Relaxed point defects in Hf4InN (P2/m)

Each is one defect in a periodic cell, named by the atoms that it adds and removes. Nearby atoms may have rearranged, and its site needn't be the most stable one. Unless it was free, the lattice is the bulk crystal's, which may come from another functional.

V in place of one Hf atom (Hf47In12N12V, net moment 1.2 μB), relaxed in r2SCAN:
72
Lattice="10.8362 0 -0.0323 -16.2543 -9.6822 0.0484 -19.7641 -19.3644 -12.8006" pbc="T T T"
Hf -33.385 -27.448 -12.698
Hf -17.131 -20.963 -12.747
N -10.607 -19.364 -11.605
N -26.931 -25.83 -11.499
N -21.526 -25.824 -11.503
N -21.513 -22.581 -11.515
N -16.108 -22.587 -11.519
N -16.119 -19.364 -11.516
Hf -9.607 -17.772 -10.376
Hf -25.907 -24.205 -10.268
Hf -20.489 -24.206 -10.285
Hf -20.443 -20.956 -10.344
Hf -15.087 -20.977 -10.286
Hf -15.087 -17.752 -10.286
Hf -12.294 -19.364 -10.182
Hf -23.16 -22.569 -10.104
Hf -17.744 -22.605 -10.078
Hf -12.323 -16.16 -10.136
Hf -6.908 -16.124 -10.11
Hf -17.737 -19.364 -10.047
In -22.414 -20.964 -7.664
Hf -19.771 -19.364 -7.69
Hf -14.355 -19.364 -7.72
In -11.578 -17.764 -7.696
Hf -8.94 -16.151 -7.715
Hf -14.359 -16.125 -7.707
In -11.58 -14.541 -7.67
In -6.162 -14.505 -7.687
Hf -8.941 -12.922 -7.723
Hf -3.522 -12.896 -7.731
In -16.997 -20.985 -7.63
In -16.997 -17.743 -7.63
In -8.185 -11.303 -5.154
In -8.185 -8.061 -5.154
Hf -21.66 -16.151 -5.053
Hf -16.241 -16.125 -5.061
In -19.02 -14.541 -5.098
In -13.602 -14.505 -5.114
Hf -16.242 -12.896 -5.069
Hf -10.823 -12.922 -5.077
In -13.604 -11.282 -5.089
Hf -10.828 -9.682 -5.064
Hf -5.411 -9.682 -5.095
In -2.768 -8.082 -5.121
Hf -18.275 -12.922 -2.674
Hf -7.445 -9.682 -2.737
Hf -2.023 -6.477 -2.68
Hf -7.438 -6.442 -2.706
Hf -12.859 -12.887 -2.648
Hf -12.888 -9.682 -2.602
Hf -10.095 -11.295 -2.498
Hf -10.095 -8.07 -2.498
Hf -4.694 -4.84 -2.5
Hf 0.724 -4.842 -2.516
Hf -15.575 -11.274 -2.408
Hf -4.739 -8.09 -2.441
N -9.063 -9.682 -1.269
N -9.074 -6.46 -1.265
N -3.669 -6.466 -1.269
N -3.656 -3.223 -1.282
N 1.749 -3.216 -1.285
N -14.576 -9.682 -1.18
Hf 8.203 -1.598 -0.086
Hf -8.051 -8.084 -0.038
Hf -10.836 -6.477 0.032
Hf -5.418 -6.427 0.016
Hf -8.127 -4.841 0.024
Hf -2.709 -4.841 0.008
Hf 0 -3.256 0
Hf 5.418 -3.205 -0.016
V 0 0 0
Hf 5.418 0 -0.016

V in place of one In atom (Hf48In11N12V, net moment 2.5 μB), relaxed in r2SCAN:
72
Lattice="10.8362 0 -0.0323 -16.2543 -9.6822 0.0484 -19.7641 -19.3644 -12.8006" pbc="T T T"
Hf -25.183 -25.818 -12.775
Hf -19.765 -19.365 -12.791
N -26.95 -25.821 -11.484
N -21.529 -25.817 -11.508
N -21.532 -22.587 -11.504
N -16.114 -22.596 -11.521
N -16.111 -19.366 -11.524
N -10.695 -19.362 -11.532
Hf -25.938 -24.208 -10.261
Hf -20.52 -24.204 -10.283
Hf -20.52 -20.976 -10.277
Hf -15.102 -20.979 -10.3
Hf -15.111 -17.751 -10.286
Hf -9.688 -17.751 -10.303
Hf -23.186 -22.587 -10.08
Hf -17.768 -22.597 -10.096
Hf -17.765 -19.364 -10.093
Hf -12.36 -19.363 -10.118
Hf -12.36 -16.139 -10.118
Hf -6.928 -16.137 -10.125
In -17.002 -20.993 -7.66
Hf -14.374 -19.369 -7.707
In -11.6 -17.751 -7.683
Hf -8.921 -16.169 -7.666
Hf -14.374 -16.132 -7.707
In -11.579 -14.54 -7.674
In -6.166 -14.508 -7.692
Hf -8.942 -12.912 -7.708
Hf -3.524 -12.908 -7.724
In -22.415 -20.962 -7.641
Hf -19.757 -19.332 -7.634
In -17.056 -17.751 -7.594
Hf -16.251 -16.132 -5.082
In -18.991 -14.586 -5.097
In -13.582 -14.531 -5.125
Hf -16.209 -12.889 -5.065
Hf -10.791 -12.93 -5.081
In -8.164 -11.288 -5.141
In -13.573 -11.233 -5.113
Hf -10.833 -9.687 -5.099
Hf -5.344 -9.642 -5.093
In -8.18 -8.068 -5.139
V -2.715 -8.068 -5.11
Hf -21.598 -16.177 -5.045
Hf -18.266 -12.902 -2.665
Hf -12.847 -12.918 -2.681
Hf -12.838 -9.67 -2.689
Hf -7.423 -9.683 -2.693
Hf -7.423 -6.454 -2.693
Hf -2.002 -6.467 -2.722
Hf -15.505 -11.297 -2.473
Hf -10.095 -11.295 -2.494
Hf -10.119 -8.068 -2.514
Hf -4.659 -8.068 -2.493
Hf -4.669 -4.84 -2.506
Hf 0.741 -4.842 -2.527
N -14.495 -9.682 -1.253
N -9.072 -9.676 -1.274
N -9.072 -6.461 -1.274
N -3.659 -6.455 -1.286
N -3.657 -3.225 -1.284
N 1.761 -3.23 -1.301
Hf -10.841 -9.68 0.02
Hf -8.133 -8.068 0.021
Hf -2.713 -8.068 0.007
Hf -0.005 -6.457 -0.012
Hf -2.713 -4.841 0.003
Hf 2.702 -4.843 -0.008
Hf -0.005 -3.228 -0.001
Hf 5.414 -3.226 -0.017
Hf 2.705 -1.614 -0.013
Hf 8.12 -1.612 -0.024

V in place of one N atom (Hf48In12N11V), relaxed in r2SCAN:
72
Lattice="10.8362 0 -0.0323 -16.2543 -9.6822 0.0484 -19.7641 -19.3644 -12.8006" pbc="T T T"
Hf -22.475 -24.211 -12.753
Hf -14.359 -22.546 -12.788
Hf -14.298 -19.363 -12.785
Hf -30.613 -25.861 -12.739
Hf -25.17 -25.748 -12.683
Hf -27.892 -24.196 -12.738
Hf -19.752 -22.66 -12.698
N -21.544 -25.834 -11.475
N -21.543 -22.6 -11.464
N -16.126 -22.573 -11.492
N -16.104 -19.363 -11.546
N -10.647 -19.363 -11.541
N -26.96 -25.807 -11.448
Hf -20.532 -20.975 -10.25
Hf -15.118 -20.967 -10.28
Hf -15.118 -17.758 -10.28
Hf -9.696 -17.75 -10.283
Hf -25.952 -24.185 -10.219
Hf -20.535 -24.223 -10.235
Hf -23.205 -22.584 -10.063
Hf -17.785 -22.571 -10.074
Hf -17.777 -19.362 -10.114
Hf -12.341 -19.363 -10.124
Hf -6.949 -16.154 -10.106
Hf -12.369 -16.14 -10.096
Hf -19.81 -19.363 -7.679
Hf -14.329 -19.362 -7.688
In -11.589 -17.743 -7.672
Hf -8.965 -16.153 -7.682
Hf -14.371 -16.125 -7.66
In -11.602 -14.499 -7.656
In -6.183 -14.544 -7.672
Hf -8.954 -12.918 -7.676
Hf -3.547 -12.89 -7.698
In -22.426 -20.981 -7.639
In -16.998 -20.959 -7.647
In -16.998 -17.766 -7.647
Hf -21.661 -16.071 -5.077
In -19.02 -14.555 -5.079
In -13.602 -14.487 -5.095
Hf -16.242 -12.971 -5.093
In -8.111 -11.334 -5.117
In -13.59 -11.228 -5.086
Hf -10.67 -9.68 -5.145
Hf -5.411 -9.68 -5.136
In -2.755 -8.133 -5.117
In -8.111 -8.026 -5.117
Hf -16.241 -16.18 -5.025
Hf -10.823 -12.861 -5.041
Hf -12.259 -9.68 -2.696
Hf -7.374 -9.679 -2.688
Hf -2.058 -6.532 -2.665
Hf -7.426 -6.36 -2.677
Hf -18.263 -13.002 -2.645
Hf -12.895 -12.826 -2.633
V -3.594 -9.683 -2.619
Hf -9.954 -11.296 -2.486
Hf -9.955 -8.065 -2.486
Hf 0.73 -4.907 -2.503
Hf -4.689 -4.772 -2.487
Hf -15.829 -11.59 -2.366
Hf -4.989 -7.771 -2.401
N 1.725 -3.287 -1.261
N -8.988 -9.68 -1.244
N -9.063 -6.451 -1.219
N -3.692 -6.392 -1.245
N -3.645 -3.227 -1.236
Hf -5.392 -9.68 -0.035
Hf -8.058 -8.059 0.021
Hf -2.738 -8.072 0.006
Hf -2.64 -1.62 0.005
Hf 2.679 -1.606 -0.01
